Relaxed structures from a DFT study of 4-methylamino-3-penten-2-one adsorbed on bare Cu(111)

They can include metastable forms and reference structures, such as a clean host or a free molecule. Learned potentials proposed many of the starting structures, and made any amorphous part.

A slab (C6Cu64H11NO), relaxed in r2SCAN+rVV10 with the first 32 atoms held:
83
Lattice="10.07 0 0 -5.035 8.7209 0 0 0 27" pbc="T T F"
Cu 0 1.454 5
Cu 2.518 1.454 5
Cu 5.035 1.454 5
Cu 7.553 1.454 5
Cu -1.259 3.634 5
Cu 1.259 3.634 5
Cu 3.776 3.634 5
Cu 6.294 3.634 5
Cu -2.518 5.814 5
Cu 0 5.814 5
Cu 2.518 5.814 5
Cu 5.035 5.814 5
Cu -3.776 7.994 5
Cu -1.259 7.994 5
Cu 1.259 7.994 5
Cu 3.776 7.994 5
Cu 1.259 0.727 7.056
Cu 3.776 0.727 7.056
Cu 6.294 0.727 7.056
Cu 8.811 0.727 7.056
Cu 0 2.907 7.056
Cu 2.518 2.907 7.056
Cu 5.035 2.907 7.056
Cu 7.553 2.907 7.056
Cu -1.259 5.087 7.056
Cu 1.259 5.087 7.056
Cu 3.776 5.087 7.056
Cu 6.294 5.087 7.056
Cu -2.518 7.267 7.056
Cu 0 7.267 7.056
Cu 2.518 7.267 7.056
Cu 5.035 7.267 7.056
Cu 2.48 0.023 9.091
Cu 5.01 0.013 9.128
Cu 7.504 0.01 9.148
Cu 10.028 0.017 9.098
Cu 1.224 2.199 9.084
Cu 3.738 2.199 9.087
Cu 6.257 2.199 9.094
Cu 8.771 2.198 9.091
Cu -0.033 4.383 9.085
Cu 2.481 4.377 9.083
Cu 4.994 4.382 9.088
Cu 7.513 4.383 9.091
Cu -1.299 6.565 9.095
Cu 1.218 6.58 9.121
Cu 3.742 6.567 9.096
Cu 6.257 6.562 9.093
Cu -0.037 1.485 11.101
Cu 2.469 1.483 11.126
Cu 4.975 1.501 11.115
Cu 7.507 1.506 11.122
Cu -1.302 3.668 11.109
Cu 1.21 3.655 11.114
Cu 3.729 3.656 11.127
Cu 6.239 3.67 11.115
Cu -2.571 5.84 11.132
Cu -0.066 5.826 11.109
Cu 2.483 5.819 11.083
Cu 4.996 5.831 11.125
Cu -3.817 8.02 11.129
Cu -1.332 8.02 11.123
Cu 3.76 8.008 11.157
Cu 1.19 8.023 11.266
O 1.224 7.952 13.395
H 1.5 5.397 13.52
H 6.698 1.031 13.721
H 0.136 2.089 13.792
H -1.733 3.476 13.831
C 2.266 7.372 13.838
H 6.584 3.344 13.908
N 7.561 1.523 13.954
C 3.479 8.061 14.076
C 8.612 0.728 14.179
H 3.143 5.426 14.222
C 2.171 5.92 14.207
C 7.513 2.93 14.297
H 4.355 7.484 14.338
C -0.171 1.371 14.563
H 0.615 0.627 14.666
H 1.73 5.858 15.208
H 7.551 3.079 15.382
H -0.271 1.924 15.501

A slab (C6Cu64H11NO), relaxed in r2SCAN+rVV10 with the first 32 atoms held:
83
Lattice="10.07 0 0 -5.035 8.7209 0 0 0 27" pbc="T T F"
Cu 0 1.454 5
Cu 2.518 1.454 5
Cu 5.035 1.454 5
Cu 7.553 1.454 5
Cu -1.259 3.634 5
Cu 1.259 3.634 5
Cu 3.776 3.634 5
Cu 6.294 3.634 5
Cu -2.518 5.814 5
Cu 0 5.814 5
Cu 2.518 5.814 5
Cu 5.035 5.814 5
Cu -3.776 7.994 5
Cu -1.259 7.994 5
Cu 1.259 7.994 5
Cu 3.776 7.994 5
Cu 1.259 0.727 7.056
Cu 3.776 0.727 7.056
Cu 6.294 0.727 7.056
Cu 8.811 0.727 7.056
Cu 0 2.907 7.056
Cu 2.518 2.907 7.056
Cu 5.035 2.907 7.056
Cu 7.553 2.907 7.056
Cu -1.259 5.087 7.056
Cu 1.259 5.087 7.056
Cu 3.776 5.087 7.056
Cu 6.294 5.087 7.056
Cu -2.518 7.267 7.056
Cu 0 7.267 7.056
Cu 2.518 7.267 7.056
Cu 5.035 7.267 7.056
Cu 2.481 0.022 9.092
Cu 5 0.036 9.147
Cu 7.51 0.015 9.097
Cu 10.029 0.024 9.086
Cu 1.223 2.204 9.086
Cu 3.754 2.194 9.13
Cu 6.239 2.196 9.122
Cu 8.777 2.203 9.083
Cu -0.035 4.38 9.085
Cu 2.478 4.38 9.091
Cu 4.994 4.382 9.095
Cu 7.516 4.376 9.086
Cu -1.295 6.566 9.092
Cu 1.222 6.566 9.097
Cu 3.738 6.56 9.093
Cu 6.254 6.562 9.091
Cu -0.043 1.482 11.124
Cu 2.447 1.483 11.113
Cu 7.531 1.479 11.084
Cu -1.303 3.663 11.115
Cu 1.207 3.66 11.127
Cu 3.717 3.681 11.125
Cu 6.25 3.682 11.114
Cu -2.571 5.832 11.109
Cu -0.049 5.83 11.104
Cu 2.473 5.834 11.13
Cu 4.984 5.845 11.131
Cu -3.839 8.022 11.11
Cu -1.332 8.007 11.121
Cu 3.738 8.016 11.123
Cu 1.233 7.996 11.153
Cu 4.979 1.494 11.27
O 5.098 1.469 13.395
H 7.539 2.3 13.486
H 3.669 0.299 13.715
C 6.07 0.78 13.844
H -0.796 5.399 13.801
H -2.868 6.484 13.839
H -3.505 8.124 13.872
N -1.442 8.029 13.953
C 0.935 8.114 14.099
H 8.201 0.822 14.241
C 7.342 1.492 14.199
C -0.275 7.426 14.195
C -2.737 7.472 14.287
H 1.833 7.575 14.368
C -0.302 5.988 14.584
H 0.708 5.605 14.711
H 7.206 1.954 15.183
H -2.872 7.398 15.372
H -0.866 5.839 15.508

A slab (C6Cu64H11NO), relaxed in r2SCAN+rVV10 with the first 32 atoms held:
83
Lattice="10.07 0 0 -5.035 8.7209 0 0 0 27" pbc="T T F"
Cu 0 1.454 5
Cu 2.518 1.454 5
Cu 5.035 1.454 5
Cu 7.553 1.454 5
Cu -1.259 3.634 5
Cu 1.259 3.634 5
Cu 3.776 3.634 5
Cu 6.294 3.634 5
Cu -2.518 5.814 5
Cu 0 5.814 5
Cu 2.518 5.814 5
Cu 5.035 5.814 5
Cu -3.776 7.994 5
Cu -1.259 7.994 5
Cu 1.259 7.994 5
Cu 3.776 7.994 5
Cu 1.259 0.727 7.056
Cu 3.776 0.727 7.056
Cu 6.294 0.727 7.056
Cu 8.811 0.727 7.056
Cu 0 2.907 7.056
Cu 2.518 2.907 7.056
Cu 5.035 2.907 7.056
Cu 7.553 2.907 7.056
Cu -1.259 5.087 7.056
Cu 1.259 5.087 7.056
Cu 3.776 5.087 7.056
Cu 6.294 5.087 7.056
Cu -2.518 7.267 7.056
Cu 0 7.267 7.056
Cu 2.518 7.267 7.056
Cu 5.035 7.267 7.056
Cu 2.479 0.02 9.09
Cu 4.995 0.022 9.095
Cu 7.517 0.017 9.085
Cu 10.037 0.019 9.083
Cu 1.224 2.208 9.098
Cu 3.739 2.2 9.093
Cu 6.255 2.202 9.091
Cu 8.776 2.205 9.09
Cu -0.032 4.397 9.148
Cu 2.478 4.376 9.097
Cu 4.996 4.385 9.087
Cu 7.518 4.383 9.094
Cu -1.282 6.555 9.129
Cu 1.205 6.556 9.12
Cu 3.744 6.563 9.083
Cu 6.259 6.564 9.087
Cu -0.046 1.468 11.1
Cu 2.476 1.474 11.128
Cu 4.986 1.485 11.132
Cu 7.501 1.472 11.108
Cu -1.326 3.645 11.12
Cu 3.743 3.657 11.124
Cu 6.236 3.662 11.115
Cu -2.588 5.841 11.116
Cu 2.497 5.84 11.082
Cu 4.993 5.842 11.127
Cu -3.826 8.02 11.126
Cu -1.317 8.042 11.124
Cu 1.216 8.043 11.11
Cu 3.734 8.024 11.114
Cu 1.24 3.638 11.159
Cu -0.059 5.857 11.266
O 0.031 5.846 13.397
H 2.378 6.892 13.523
H -1.303 4.558 13.724
H -0.447 0.991 13.773
H 7.48 1.911 13.827
C 1.058 5.232 13.83
H 6.712 3.491 13.912
N -1.293 3.563 13.954
C 1.074 3.836 14.058
C -0.076 3.054 14.167
H 3.184 5.448 14.2
C 2.269 6.04 14.2
C 7.538 2.895 14.297
H 2.015 3.367 14.311
C 0.021 1.616 14.545
H 1.061 1.314 14.639
H 2.109 6.439 15.208
H 7.431 2.783 15.382
H -0.502 1.419 15.485

A slab (C6Cu64H11NO), relaxed in r2SCAN+rVV10 with the first 32 atoms held:
83
Lattice="10.07 0 0 -5.035 8.7209 0 0 0 27" pbc="T T F"
Cu 0 1.454 5
Cu 2.518 1.454 5
Cu 5.035 1.454 5
Cu 7.553 1.454 5
Cu -1.259 3.634 5
Cu 1.259 3.634 5
Cu 3.776 3.634 5
Cu 6.294 3.634 5
Cu -2.518 5.814 5
Cu 0 5.814 5
Cu 2.518 5.814 5
Cu 5.035 5.814 5
Cu -3.776 7.994 5
Cu -1.259 7.994 5
Cu 1.259 7.994 5
Cu 3.776 7.994 5
Cu 1.259 0.727 7.056
Cu 3.776 0.727 7.056
Cu 6.294 0.727 7.056
Cu 8.811 0.727 7.056
Cu 0 2.907 7.056
Cu 2.518 2.907 7.056
Cu 5.035 2.907 7.056
Cu 7.553 2.907 7.056
Cu -1.259 5.087 7.056
Cu 1.259 5.087 7.056
Cu 3.776 5.087 7.056
Cu 6.294 5.087 7.056
Cu -2.518 7.267 7.056
Cu 0 7.267 7.056
Cu 2.518 7.267 7.056
Cu 5.035 7.267 7.056
Cu 2.478 0.02 9.098
Cu 4.996 0.025 9.085
Cu 7.515 0.019 9.087
Cu 10.034 0.017 9.105
Cu 1.224 2.203 9.095
Cu 3.739 2.202 9.094
Cu 6.251 2.203 9.085
Cu 8.774 2.2 9.083
Cu -0.037 4.381 9.095
Cu 2.481 4.38 9.095
Cu 4.995 4.399 9.131
Cu 7.513 4.379 9.087
Cu -1.293 6.564 9.085
Cu 1.224 6.562 9.084
Cu 3.752 6.553 9.129
Cu 6.239 6.561 9.134
Cu -0.052 1.494 11.111
Cu 2.471 1.485 11.132
Cu 4.987 1.478 11.123
Cu 7.501 1.488 11.108
Cu 3.714 3.644 11.124
Cu 6.256 3.641 11.117
Cu -1.302 3.654 11.121
Cu 1.205 3.659 11.136
Cu -2.536 5.834 11.087
Cu -0.042 5.84 11.127
Cu 2.445 5.832 11.112
Cu -3.809 8.047 11.144
Cu -1.299 8.023 11.121
Cu 1.199 8.018 11.104
Cu 3.709 8.037 11.119
Cu 4.98 5.827 11.273
O 5.086 5.878 13.398
H -2.537 5.076 13.484
H 3.641 7.02 13.72
H 7.14 0.814 13.842
H -0.862 1.922 13.845
C 6.045 6.571 13.869
H 1.488 7.887 13.853
N 3.548 8.007 13.969
C -2.741 5.872 14.209
C -4.148 7.949 14.157
C 4.703 8.621 14.239
H -1.892 6.554 14.256
C 2.241 8.546 14.285
H -3.261 8.495 14.445
C -0.385 1.333 14.64
H 0.617 1.725 14.8
H -2.865 5.395 15.187
H 2.088 8.611 15.368
H 9.092 1.471 15.547

A slab (C6Cu64H11NO), relaxed in rev-vdW-DF2 with the first 32 atoms held:
83
Lattice="10.204 0 0 -5.102 8.8369 0 0 0 27.3591" pbc="T T F"
Cu 0 1.473 5.066
Cu 2.551 1.473 5.066
Cu 5.102 1.473 5.066
Cu 7.653 1.473 5.066
Cu -1.276 3.682 5.066
Cu 1.276 3.682 5.066
Cu 3.826 3.682 5.066
Cu 6.378 3.682 5.066
Cu -2.551 5.891 5.066
Cu 0 5.891 5.066
Cu 2.551 5.891 5.066
Cu 5.102 5.891 5.066
Cu -3.826 8.1 5.066
Cu -1.276 8.1 5.066
Cu 1.276 8.1 5.066
Cu 3.826 8.1 5.066
Cu 1.276 0.737 7.15
Cu 3.826 0.737 7.15
Cu 6.378 0.737 7.15
Cu 8.928 0.737 7.15
Cu 0 2.946 7.15
Cu 2.551 2.946 7.15
Cu 5.102 2.946 7.15
Cu 7.653 2.946 7.15
Cu -1.276 5.155 7.15
Cu 1.276 5.155 7.15
Cu 3.826 5.155 7.15
Cu 6.378 5.155 7.15
Cu -2.551 7.364 7.15
Cu 0 7.364 7.15
Cu 2.552 7.364 7.15
Cu 5.102 7.364 7.15
Cu 2.519 0.021 9.209
Cu 7.617 0.015 9.21
Cu 10.166 0.023 9.206
Cu 1.244 2.232 9.206
Cu 6.325 2.223 9.242
Cu 8.899 2.232 9.202
Cu -0.031 4.438 9.207
Cu 2.516 4.437 9.212
Cu 5.065 4.438 9.215
Cu 7.619 4.433 9.206
Cu 1.242 6.649 9.212
Cu 3.791 6.646 9.213
Cu 6.341 6.646 9.209
Cu -1.307 6.65 9.209
Cu 5.07 0.038 9.258
Cu 3.809 2.222 9.25
Cu 7.636 1.495 11.228
Cu -0.037 1.498 11.274
Cu 2.488 1.498 11.261
Cu -1.313 3.71 11.268
Cu 1.23 3.707 11.278
Cu 3.775 3.725 11.274
Cu 6.341 3.725 11.264
Cu -2.595 5.91 11.26
Cu -0.042 5.909 11.261
Cu 2.511 5.912 11.282
Cu 5.058 5.92 11.279
Cu -3.88 8.126 11.254
Cu -1.335 8.112 11.262
Cu 1.253 8.102 11.281
Cu 3.792 8.121 11.273
Cu 5.056 1.506 11.433
O 5.135 1.469 13.607
H 7.637 2.221 13.63
H 3.705 0.334 13.938
C 6.096 0.8 14.129
H -2.945 6.646 14.06
H -3.567 8.307 14.056
H -0.823 5.532 14.152
N -1.501 8.184 14.226
C 7.377 1.525 14.447
C -2.819 7.643 14.508
C -0.345 7.581 14.538
C 0.873 8.269 14.473
H 8.218 0.842 14.629
H 1.766 7.736 14.797
C -0.392 6.148 14.962
H 0.615 5.774 15.177
H 7.213 2.138 15.35
H -3.004 7.577 15.594
H -1.026 6.01 15.852

A slab (C6Cu64H11NO), relaxed in vdW-DF2 with the first 32 atoms held:
83
Lattice="10.6168 0 0 -5.3084 9.1944 0 0 0 28.4661" pbc="T T F"
Cu 0 1.533 5.271
Cu 2.655 1.533 5.271
Cu 5.308 1.533 5.271
Cu 7.963 1.533 5.271
Cu -1.327 3.831 5.271
Cu 1.327 3.831 5.271
Cu 3.981 3.831 5.271
Cu 6.636 3.831 5.271
Cu -2.655 6.13 5.271
Cu 0 6.13 5.271
Cu 2.655 6.13 5.271
Cu 5.308 6.13 5.271
Cu -3.981 8.428 5.271
Cu -1.327 8.428 5.271
Cu 1.327 8.428 5.271
Cu 3.981 8.428 5.271
Cu 1.327 0.766 7.439
Cu 3.981 0.766 7.439
Cu 6.636 0.766 7.439
Cu 9.289 0.766 7.439
Cu 0 3.065 7.439
Cu 2.655 3.065 7.439
Cu 5.308 3.065 7.439
Cu 7.963 3.065 7.439
Cu -1.327 5.363 7.439
Cu 1.327 5.363 7.439
Cu 3.981 5.363 7.439
Cu 6.636 5.363 7.439
Cu -2.655 7.662 7.439
Cu 0 7.662 7.439
Cu 2.655 7.662 7.439
Cu 5.308 7.662 7.439
Cu 2.632 0.017 9.577
Cu 5.288 0.039 9.622
Cu 7.94 0.011 9.576
Cu 10.589 0.017 9.579
Cu 1.304 2.318 9.578
Cu 3.975 2.305 9.629
Cu 6.589 2.304 9.622
Cu 9.27 2.317 9.574
Cu -0.021 4.612 9.583
Cu 2.629 4.609 9.585
Cu 5.281 4.61 9.585
Cu 7.94 4.605 9.576
Cu -1.345 6.908 9.575
Cu 1.303 6.907 9.58
Cu 3.955 6.908 9.586
Cu 6.609 6.909 9.581
Cu -0.023 1.548 11.744
Cu 2.601 1.545 11.721
Cu 7.965 1.542 11.694
Cu -1.346 3.849 11.737
Cu 1.299 3.848 11.747
Cu 3.947 3.868 11.737
Cu 6.617 3.866 11.723
Cu -2.677 6.137 11.722
Cu -0.022 6.141 11.743
Cu 5.283 6.15 11.743
Cu -4.013 8.444 11.721
Cu -1.361 8.425 11.701
Cu 1.322 8.422 11.719
Cu 3.963 8.44 11.744
Cu 2.629 6.144 11.752
Cu 5.282 1.557 11.922
O 5.146 1.414 14.2
H 7.98 1.744 14.277
H 3.74 0.1 14.6
H -3.561 8.13 14.621
H -2.663 6.617 14.753
C 6.083 1.005 14.972
C 7.318 1.876 15.143
N -1.551 8.4 15.09
H 7.025 2.927 15.166
C -2.789 7.613 15.186
H -0.449 5.939 15.652
C -0.379 8.087 15.674
C 0.721 8.953 15.654
H 7.882 1.623 16.042
H -3.114 7.512 16.225
H 1.595 8.646 16.211
C -0.28 6.749 16.369
H 0.707 6.619 16.808
H -1.031 6.649 17.157

The free adsorbate (C6H11NO), relaxed in rev-vdW-DF2:
19
C6H11NO
C -2.078 1.603 0.654
N -0.801 0.967 0.422
C -0.616 -0.231 -0.158
C -1.824 -0.992 -0.613
C 0.667 -0.742 -0.324
C 1.838 -0.04 0.101
C 3.192 -0.682 -0.122
O 1.799 1.089 0.655
H -2.727 1.003 1.313
H -2.626 1.791 -0.283
H -1.9 2.567 1.142
H 0.098 1.412 0.701
H -1.53 -1.946 -1.063
H -2.398 -0.417 -1.357
H -2.505 -1.197 0.228
H 0.773 -1.716 -0.798
H 3.696 -0.806 0.847
H 3.816 -0.006 -0.725
H 3.127 -1.657 -0.622

The free adsorbate (C6H11NO), relaxed in vdW-DF2:
19
C6H11NO
C -2.126 1.618 0.654
N -0.822 0.989 0.431
C -0.608 -0.216 -0.147
C -1.818 -0.999 -0.61
C 0.677 -0.724 -0.313
C 1.871 -0.037 0.104
C 3.223 -0.713 -0.137
O 1.86 1.094 0.66
H -2.773 1.001 1.283
H -2.648 1.818 -0.286
H -1.96 2.566 1.161
H 0.035 1.466 0.723
H -1.511 -1.94 -1.061
H -2.393 -0.432 -1.348
H -2.49 -1.218 0.224
H 0.775 -1.692 -0.783
H 3.73 -0.845 0.821
H 3.847 -0.056 -0.746
H 3.132 -1.682 -0.63
